Relaxed surfaces of AlNi3 (Pm-3m)

Miller indices refer to the conventional cell with roughly a = 3.5 Å. A slab's termination, or an adsorbate's site, needn't be the most stable one. Unless it was free, the lattice is the bulk crystal's, which may come from another functional.

A (111) slab (4 Al and 12 Ni atoms, net moment 3.3 μB), relaxed in RPBE:
16
Lattice="5.0884 0 0 2.5442 4.4067 0 0 0 20.212" pbc="T T F"
Al 0 0 6.957
Ni 2.544 0 7.049
Ni 1.272 2.203 7.049
Ni 3.816 2.203 7.049
Ni 1.264 0.73 9.069
Ni 3.824 0.73 9.069
Ni 2.544 2.947 9.069
Al 5.088 2.938 9.089
Al 2.544 1.469 11.123
Ni 5.088 1.46 11.143
Ni 3.808 3.677 11.143
Ni 6.369 3.677 11.143
Ni 2.544 0 13.163
Ni 1.272 2.203 13.163
Ni 3.816 2.203 13.163
Al 0 0 13.255

A (111) slab with H added as an adsorbate (4 Al, 1 H and 12 Ni atoms, net moment 2.6 μB), relaxed in RPBE with the first 8 atoms held:
17
Lattice="5.0884 0 0 2.5442 4.4067 0 0 0 20.212" pbc="T T F"
Al 0 0 5.707
Ni 2.544 0 5.799
Ni 1.272 2.203 5.799
Ni 3.816 2.203 5.799
Ni 1.264 0.73 7.819
Ni 3.824 0.73 7.819
Ni 2.544 2.947 7.819
Al 5.088 2.938 7.839
Al 2.544 1.469 9.879
Ni 5.088 1.463 9.893
Ni 3.812 3.675 9.893
Ni 6.365 3.675 9.893
Ni 2.544 0.006 11.937
Ni 1.278 2.2 11.937
Ni 3.811 2.2 11.937
Al 0 0 11.982
H 2.544 1.469 12.839

A (111) slab with OH added as an adsorbate (4 Al, 1 H, 12 Ni and 1 O atoms, net moment 2.9 μB), relaxed in RPBE with the first 8 atoms held:
18
Lattice="5.0884 0 0 2.5442 4.4067 0 0 0 20.212" pbc="T T F"
Al 0 0 5.707
Ni 2.544 0 5.799
Ni 1.272 2.203 5.799
Ni 3.816 2.203 5.799
Ni 1.264 0.73 7.819
Ni 3.824 0.73 7.819
Ni 2.544 2.947 7.819
Al 5.088 2.938 7.839
Ni 5.088 1.447 9.924
Al 2.544 1.466 9.856
Ni 3.792 3.664 9.889
Ni 6.385 3.664 9.889
Ni 5.088 4.372 11.819
Ni 1.241 2.117 11.928
Ni 3.847 2.117 11.928
Al 2.544 4.397 12.066
O 2.544 2.993 13.339
H 2.544 2.869 14.3

A (111) slab with OH added as an adsorbate (4 Al, 1 H, 12 Ni and 1 O atoms, net moment 3.1 μB), relaxed in RPBE with the first 8 atoms held:
18
Lattice="5.0884 0 0 2.5442 4.4067 0 0 0 20.212" pbc="T T F"
Al 0 0 5.707
Ni 2.544 0 5.799
Ni 1.272 2.203 5.799
Ni 3.816 2.203 5.799
Ni 1.264 0.73 7.819
Ni 3.824 0.73 7.819
Ni 2.544 2.947 7.819
Al 5.088 2.938 7.839
Ni 5.088 1.448 9.905
Al 2.544 1.498 9.864
Ni 3.797 3.682 9.889
Ni 6.38 3.682 9.889
Ni 2.544 0.059 11.83
Ni 3.818 2.294 11.915
Ni 6.358 2.294 11.915
Al 2.544 4.394 12.08
O 5.088 1.229 13.45
H 5.088 1.133 14.416

A (111) slab with OH added as an adsorbate (4 Al, 1 H, 12 Ni and 1 O atoms, net moment 3.4 μB), relaxed in RPBE with the first 8 atoms held:
18
Lattice="5.0884 0 0 2.5442 4.4067 0 0 0 20.212" pbc="T T F"
Al 0 0 5.707
Ni 2.544 0 5.799
Ni 1.272 2.203 5.799
Ni 3.816 2.203 5.799
Ni 1.264 0.73 7.819
Ni 3.824 0.73 7.819
Ni 2.544 2.947 7.819
Al 5.088 2.938 7.839
Al 2.544 1.468 9.833
Ni 5.088 1.438 9.897
Ni 3.789 3.691 9.902
Ni 6.388 3.691 9.902
Ni 1.278 2.205 11.844
Ni 3.811 2.205 11.844
Ni 2.544 0.001 11.859
Al 5.088 0.007 12.323
O 2.544 4.353 14.085
H 5.088 0.725 14.66
